Relaxed structures from a DFT study of Mg substituting for Co at the Σ11 (113)[1-10] symmetric tilt grain boundary in fluorite CoSi2

They can include metastable forms and reference structures, such as a clean host or a free molecule. Learned potentials proposed many of the starting structures, and made any amorphous part.

A bicrystal and its third vector (Co59MgSi120), relaxed in r2SCAN:
180
Lattice="9.3966 6.233 0.0046 -5.638 6.233 0.0037 0.0014 0.0156 24.1832" pbc="T T T"
Si -1.752 3.026 0.033
Si 1.756 2.993 0.04
Si 3.635 9.229 0.039
Si 0.127 9.259 0.04
Si -3.769 4.722 1.102
Si 3.746 4.718 1.105
Si 0.015 4.781 1.13
Si 1.894 11.016 1.138
Si -1.888 6.442 1.391
Si 5.631 6.441 1.383
Si 0.012 0.153 1.488
Si 1.891 6.383 1.492
Co -1.87 4.109 2.029
Co 5.647 4.108 2.032
Co 1.873 4.043 2.054
Co 3.753 10.278 2.054
Si 1.884 1.766 2.3
Si -0.003 8.03 2.291
Si 3.763 7.999 2.29
Si 7.52 8.031 2.292
Si -0.008 3.489 3.287
Si 3.77 3.487 3.276
Si 1.871 9.721 3.291
Si 5.65 9.72 3.274
Co 0.001 1.211 3.485
Co -1.873 7.44 3.464
Co 1.877 7.445 3.482
Co 5.643 7.439 3.453
Si 1.877 5.192 4.049
Si 3.759 11.426 4.049
Si -1.877 5.2 4.053
Si 5.638 5.199 4.053
Si -3.749 6.884 4.748
Si 0 6.888 4.75
Si 3.765 6.877 4.724
Si 7.513 6.889 4.745
Co -3.756 4.626 5.243
Co 0.002 4.632 5.257
Co 3.758 4.626 5.251
Co 1.878 10.865 5.258
Si 5.641 8.555 5.545
Si -0.003 2.329 5.556
Si -1.878 8.555 5.559
Si 1.874 8.561 5.553
Si 1.882 4.049 6.444
Si -1.879 4.057 6.435
Si 5.637 4.055 6.437
Si 3.76 10.288 6.427
Co 3.757 7.978 6.728
Co 1.878 1.754 6.758
Co 0.002 7.993 6.769
Co 7.513 7.993 6.764
Si -3.767 5.737 7.238
Si 0.005 5.737 7.244
Si 3.751 5.734 7.243
Si 7.521 5.737 7.244
Si -0.004 1.196 7.954
Si -1.877 7.426 7.962
Si 1.886 7.427 7.952
Si 5.628 7.422 7.953
Co -1.878 5.184 8.497
Co 1.882 5.167 8.522
Co 5.632 5.18 8.501
Co 3.756 11.411 8.502
Si -1.896 2.894 8.727
Si 1.883 2.879 8.729
Si 0.004 9.123 8.739
Si 3.763 9.096 8.67
Si -0.036 4.61 9.646
Si -3.686 4.595 9.672
Si 3.799 4.581 9.67
Si 1.809 10.843 9.662
Co 0.002 2.35 10.01
Co -1.885 8.527 10.014
Co 5.597 8.528 10.005
Co 1.919 8.562 10.016
Si 1.892 6.303 10.443
Si -0.038 0.063 10.479
Si 5.645 6.148 10.578
Si -1.876 6.159 10.573
Co 3.754 10.266 10.771
Si 1.881 1.477 10.9
Si 0.026 7.896 10.935
Si 7.477 7.9 10.927
Si 3.774 7.79 10.972
Mg 1.868 3.976 11.564
Co -0.053 5.704 12.021
Co 7.604 5.719 12.029
Si 4.206 3.23 12.126
Si -0.467 3.278 12.118
Co -3.84 5.622 12.057
Co 3.846 5.577 12.07
Si 2.04 9.505 12.132
Si 5.489 9.475 12.124
Si 1.863 1.562 13.168
Si 0.011 7.748 13.227
Si 3.77 7.704 13.229
Si 7.511 7.766 13.222
Si -1.921 6.098 13.506
Si 5.665 6.061 13.533
Si 1.895 6.092 13.572
Si 3.768 12.38 13.586
Co -0.009 2.255 14.133
Co -1.882 8.423 14.137
Co 1.893 8.424 14.13
Co 5.634 8.411 14.135
Si -3.756 4.484 14.376
Si -0.002 4.519 14.411
Si 3.763 4.473 14.417
Si 1.884 10.719 14.403
Si -1.9 2.795 15.385
Si 1.884 2.79 15.373
Si 0.01 9.011 15.39
Si 3.767 9.018 15.385
Co -1.887 5.078 15.557
Co 1.885 5.069 15.589
Co 5.644 5.056 15.575
Co 3.762 11.301 15.571
Si 0.001 1.09 16.13
Si -1.874 7.316 16.154
Si 1.888 7.316 16.158
Si 5.637 7.307 16.154
Si -3.76 5.623 16.845
Si -0.006 5.633 16.827
Si 7.521 5.63 16.833
Si 3.768 5.621 16.856
Co 1.882 1.645 17.347
Co 7.519 7.881 17.35
Co 0.005 7.881 17.358
Co 3.763 7.881 17.359
Si -1.882 3.956 17.649
Si 1.888 3.947 17.655
Si 5.64 3.95 17.661
Si 3.769 10.184 17.653
Si 0.001 2.226 18.522
Si -1.877 8.452 18.543
Si 1.882 8.457 18.539
Si 5.643 8.451 18.544
Co 0.004 4.532 18.826
Co 1.886 10.765 18.837
Co -3.754 4.516 18.865
Co 3.763 4.515 18.873
Si -3.76 6.773 19.348
Si 7.53 6.775 19.348
Si 0.013 6.774 19.353
Si 3.758 6.772 19.35
Si -1.869 5.087 20.054
Si 1.877 5.086 20.056
Si 5.649 5.087 20.058
Si 3.759 11.319 20.055
Co 0.006 1.102 20.599
Co -1.874 7.323 20.607
Co 1.884 7.333 20.612
Co 5.645 7.322 20.607
Si -0.002 3.416 20.772
Si 3.768 3.378 20.843
Si 1.879 9.65 20.783
Si 5.649 9.613 20.841
Si 1.954 1.654 21.778
Si -0.075 7.909 21.801
Si 3.834 7.887 21.781
Si 7.444 7.909 21.798
Co 1.852 3.937 22.1
Co -1.848 3.988 22.109
Co 5.669 3.99 22.113
Co 3.734 10.17 22.1
Si -5.608 6.216 22.579
Si 1.908 6.216 22.587
Si -1.886 6.358 22.709
Si 5.632 6.358 22.708
Co 0.002 2.257 22.868
Co 1.881 8.491 22.877
Si 0.003 4.724 23.05
Si -3.759 4.556 23.052
Si 3.757 4.556 23.056
Si 1.885 10.958 23.057
Co -3.828 6.856 24.113
Co 3.69 6.856 24.111
Co 0.063 6.916 24.163
Co 7.582 6.918 24.16
